Relaxed point defects in InAl4Sb5 (Imm2)

Each is one defect in a periodic cell, named by the atoms that it adds and removes. Nearby atoms may have rearranged, and its site needn't be the most stable one. Unless it was free, the lattice is the bulk crystal's, which may come from another functional.

One interstitial F atom (Al40FIn10Sb50, charge -1), loosely relaxed in r2SCAN+rVV10:
101
Lattice="2.2007 -11.0107 9.3455 8.803 0 -12.4606 6.6022 11.0107 9.3455" pbc="T T T"
Sb 6.612 -0.013 -7.937
Sb 11.013 4.352 -7.783
In 8.892 -0.032 -6.314
In 4.405 -0.003 -6.233
Al 8.76 -4.465 -6.138
Sb 8.821 2.277 -4.676
Sb 13.192 6.591 -4.688
Sb 8.801 -6.661 -4.632
Sb 8.797 -2.29 -4.62
Al 11.013 -6.578 -3.115
Al 11.015 -2.271 -3.129
Al 6.604 -2.246 -3.12
Al 6.622 2.234 -3.149
Al 11.009 2.239 -3.145
Al 11.013 6.545 -3.13
Sb 2.191 0.007 -1.746
Sb 6.604 0.005 -1.711
Sb 11.009 -0.01 -1.724
Sb 6.636 -4.415 -1.568
Sb 15.339 8.699 -1.563
Sb 11.018 -8.708 -1.52
Sb 11.02 -4.417 -1.537
Sb 6.612 4.381 -1.544
Sb 10.997 4.388 -1.545
Al 8.813 -8.779 -0.014
Al 4.46 -4.471 -0.011
Al 8.817 -4.469 -0.013
Al 13.221 -4.491 -0.01
In 4.39 0.019 -0.016
In 8.811 -0.013 -0.003
In 13.21 -0.007 -0.012
Al 8.806 4.436 -0.009
Al 13.189 4.426 -0.007
Al 13.187 8.75 -0.01
Sb 4.475 -6.645 1.555
Sb 8.828 -6.623 1.576
Sb 4.478 -2.305 1.551
Sb 8.83 -2.334 1.587
Sb 13.218 -2.338 1.57
Sb 4.408 2.302 1.621
Sb 8.817 2.306 1.592
Sb 13.214 2.303 1.597
Sb 8.82 6.592 1.579
Sb 13.22 6.592 1.58
F 2.201 -4.468 1.987
Al 2.207 -2.693 2.918
Al 15.482 2.265 3.027
Al 6.633 -6.582 3.112
Al 11.027 -6.582 3.104
Al 6.633 -2.252 3.103
Al 11.027 -2.275 3.095
Al 15.416 -2.267 3.084
Al 2.202 2.154 3.135
Al 6.619 2.236 3.113
Al 11.016 2.239 3.109
Al 11.02 6.547 3.115
Al 6.619 6.558 3.117
Sb 2.207 -0.219 4.338
Sb 6.614 -0.011 4.531
Sb 11.008 -0.021 4.511
Sb 15.425 0.011 4.458
Sb 6.601 -8.704 4.719
Sb 6.605 -4.412 4.691
Sb 11.012 -4.421 4.69
Sb 6.616 4.395 4.699
Sb 11.01 4.388 4.703
Sb 11.007 8.687 4.709
Sb 2.214 -4.411 4.962
In 4.324 -0.038 6.148
Al 4.339 -8.748 6.162
Al 8.807 -4.466 6.22
In 8.813 -0.003 6.241
In 13.235 -0.009 6.196
Al 4.399 4.424 6.213
Al 13.212 4.416 6.234
Al 8.811 4.457 6.242
Al 8.804 8.733 6.23
Al 4.468 -4.465 6.326
Sb 4.429 -6.655 7.841
Sb 4.436 -2.293 7.849
Sb 8.808 -2.333 7.822
Sb 13.201 -2.325 7.807
Sb 4.394 2.269 7.782
Sb 8.811 2.315 7.833
Sb 13.209 2.285 7.823
Sb 8.814 6.6 7.838
Al 11.006 -2.271 9.331
Al 6.584 2.212 9.318
Al 11.018 2.215 9.343
Al 6.564 6.537 9.333
Al 6.624 -6.597 9.36
Al 6.624 -2.255 9.361
Sb 6.637 -0.011 10.768
Sb 10.995 -0.031 10.755
Sb 6.624 -4.423 10.924
Sb 6.541 4.358 10.891
Al 8.807 4.882 12.251
In 8.818 0.083 12.52
Sb 8.818 2.524 13.904
Sb 8.818 -2.304 14.041
In 8.795 0.002 18.669

One interstitial F atom (Al40FIn10Sb50, charge +1), loosely relaxed in r2SCAN+rVV10:
101
Lattice="2.2007 -11.0107 9.3455 8.803 0 -12.4606 6.6022 11.0107 9.3455" pbc="T T T"
Sb 6.585 0.001 -7.938
Sb 11.006 4.409 -7.754
In 8.806 -0.015 -6.256
Al 8.799 -4.473 -6.24
Sb 8.781 -2.331 -4.659
Sb 8.751 2.325 -4.685
Sb 8.822 -6.592 -4.606
Sb 13.194 6.616 -4.628
Al 11.01 -2.583 -3.256
Al 10.999 2.427 -3.308
Al 11.027 -6.659 -3.112
Al 6.603 -2.272 -3.114
Al 6.594 2.271 -3.107
Al 10.996 6.574 -3.106
F 11.039 -1.271 -2.097
Sb 2.206 0.001 -1.71
Sb 6.611 0.001 -1.728
Sb 10.997 -8.762 -1.512
Sb 11.013 -4.556 -1.512
Sb 6.595 -4.404 -1.519
Sb 6.601 4.412 -1.517
Sb 11.001 4.407 -1.472
Sb 15.406 8.666 -1.501
Sb 11.001 0.755 -1.288
Al 8.798 -8.757 -0.002
Al 4.398 -4.45 0.014
Al 8.798 -4.453 -0.016
Al 13.214 -4.459 -0.007
In 4.404 -0.001 0.006
Al 8.772 4.476 0.039
Al 13.233 4.461 0.03
Al 13.203 8.758 0
In 8.665 0.097 0.137
In 13.34 0.096 0.141
Sb 4.401 -6.605 1.596
Sb 8.791 -6.596 1.574
Sb 4.411 -2.313 1.599
Sb 8.835 -2.305 1.577
Sb 13.178 -2.309 1.581
Sb 4.4 2.317 1.604
Sb 8.81 6.637 1.605
Sb 13.197 6.618 1.593
Sb 8.76 2.408 1.71
Sb 13.253 2.402 1.713
Al 6.604 -6.565 3.115
Al 10.988 -6.536 3.089
Al 2.208 -2.266 3.11
Al 6.617 -2.252 3.096
Al 15.39 -2.255 3.106
Al 11.006 -2.244 3.13
Al 2.195 2.261 3.106
Al 6.607 6.575 3.125
Al 11.007 6.564 3.136
Al 6.55 2.284 3.178
Al 11.006 2.273 3.158
Al 15.459 2.272 3.181
Sb 2.2 0.001 4.501
Sb 6.608 -0.005 4.522
Sb 11.001 0.006 4.535
Sb 15.409 -0.012 4.529
Sb 6.609 -8.693 4.714
Sb 2.205 -4.407 4.704
Sb 6.621 -4.405 4.684
Sb 10.999 -4.405 4.71
Sb 6.599 4.441 4.729
Sb 11.009 4.421 4.733
Sb 11.004 8.703 4.723
Al 4.41 -8.762 6.223
Al 4.42 -4.48 6.204
Al 8.798 -4.445 6.242
In 4.389 -0.022 6.21
In 8.797 0.005 6.247
In 13.208 0.001 6.241
Al 4.401 4.481 6.231
Al 8.801 8.756 6.234
Al 13.213 4.448 6.252
Al 8.803 4.464 6.253
Sb 4.416 -6.618 7.813
Sb 4.428 -2.345 7.791
Sb 8.8 -2.31 7.837
Sb 13.198 -2.315 7.841
Sb 4.45 2.318 7.782
Sb 8.803 2.323 7.835
Sb 13.201 2.313 7.838
Sb 8.802 6.617 7.832
Al 6.596 -2.275 9.344
Al 10.999 -2.242 9.349
Al 11.001 2.263 9.349
Al 6.601 -6.562 9.358
Al 6.612 2.265 9.353
Al 6.6 6.552 9.354
In 6.61 10.957 9.352
Sb 6.588 -0.004 10.732
Sb 10.991 0.011 10.754
Sb 6.611 -4.406 10.939
Sb 6.606 4.401 10.942
In 8.79 -0.001 12.471
In 13.192 0 12.471
Al 8.807 4.447 12.473
Sb 8.798 -2.309 14.068
Sb 8.807 2.317 14.066

One interstitial F atom (Al40FIn10Sb50, atomic moments summing to 0.5 μB), loosely relaxed in r2SCAN+rVV10:
101
Lattice="2.2007 -11.0107 9.3455 8.803 0 -12.4606 6.6022 11.0107 9.3455" pbc="T T T"
Sb 6.61 -0.01 -7.944
Sb 11.009 4.166 -7.914
Sb 11.008 -0.021 -7.571
Al 8.871 -4.434 -6.303
In 4.402 -0.002 -6.23
In 8.689 0 -6.083
Sb 8.813 -6.589 -4.679
Sb 13.193 6.57 -4.676
Sb 8.795 -2.379 -4.605
Sb 8.789 2.366 -4.6
Al 10.995 -6.562 -3.126
Al 6.595 -2.295 -3.116
Al 11.01 -2.271 -3.115
Al 11.003 2.25 -3.11
Al 6.591 2.28 -3.111
Al 11 6.552 -3.127
Sb 6.645 -0.012 -1.772
Sb 2.199 -0.001 -1.689
Sb 11.018 -0.014 -1.715
Sb 15.342 8.677 -1.554
Sb 10.947 -8.709 -1.55
Sb 6.595 -4.429 -1.513
Sb 11.011 -4.424 -1.523
Sb 6.597 4.409 -1.509
Sb 11.001 4.405 -1.53
Al 8.788 -8.753 0.002
Al 13.196 -4.565 0.027
Al 4.394 -4.472 0.015
Al 8.804 -4.469 0.005
In 4.466 -0.006 -0.038
In 8.804 -0.008 -0.008
In 13.215 -0.039 0.002
Al 8.803 4.448 0.01
Al 13.199 4.453 -0.002
Al 13.182 8.739 -0.004
Sb 4.401 -6.626 1.6
Sb 8.814 -6.617 1.602
Sb 13.204 -2.382 1.569
Sb 4.46 -2.328 1.575
Sb 8.813 -2.324 1.591
Sb 4.452 2.304 1.564
Sb 8.814 2.306 1.593
Sb 13.202 2.302 1.57
Sb 8.81 6.606 1.59
Sb 13.21 6.599 1.596
F 2.191 -0.008 1.929
Al 2.195 -1.706 2.852
Al 2.198 1.743 2.893
Al 11.083 -6.583 3.044
Al 6.606 -6.555 3.121
Al 6.62 -2.268 3.119
Al 11.014 -2.278 3.097
Al 15.388 -2.284 3.088
Al 11.01 2.243 3.103
Al 6.613 2.265 3.11
Al 15.393 2.269 3.086
Al 6.61 6.542 3.131
Al 11.004 6.548 3.124
Sb 15.366 -0.008 4.444
Sb 6.593 -0.001 4.512
Sb 11.006 -0.019 4.503
Sb 2.211 -4.196 4.557
Sb 6.597 -8.696 4.715
Sb 6.601 -4.409 4.717
Sb 11.019 -4.438 4.67
Sb 6.605 4.394 4.722
Sb 11.003 4.387 4.703
Sb 11 8.686 4.711
Al 4.392 -8.762 6.231
Al 8.817 -4.471 6.218
Al 4.337 -4.435 6.172
In 8.799 -0.004 6.224
In 13.205 -0.006 6.219
In 17.531 -0.008 6.191
Al 4.329 4.421 6.166
Al 8.802 4.45 6.246
Al 13.214 4.453 6.215
Al 8.797 8.772 6.229
In 4.517 -0.008 6.384
Sb 4.39 -6.596 7.798
Sb 8.808 -2.33 7.813
Sb 13.194 -2.322 7.817
Sb 8.805 2.307 7.831
Sb 13.207 2.312 7.813
Sb 8.803 6.614 7.82
Sb 4.438 -2.379 7.872
Sb 4.426 2.358 7.869
Al 6.586 -6.552 9.346
Al 10.995 -2.26 9.337
Al 11.004 2.254 9.336
Al 6.584 6.533 9.334
Al 6.628 -2.298 9.371
Al 6.616 2.268 9.375
Sb 6.618 -0.016 10.739
Sb 11.006 -0.003 10.745
Sb 6.607 -4.433 10.966
Sb 6.624 4.408 10.96
In 8.803 0.021 12.474
Al 8.814 4.545 12.5
Sb 8.805 -2.317 14.051
Sb 8.806 2.352 14.052
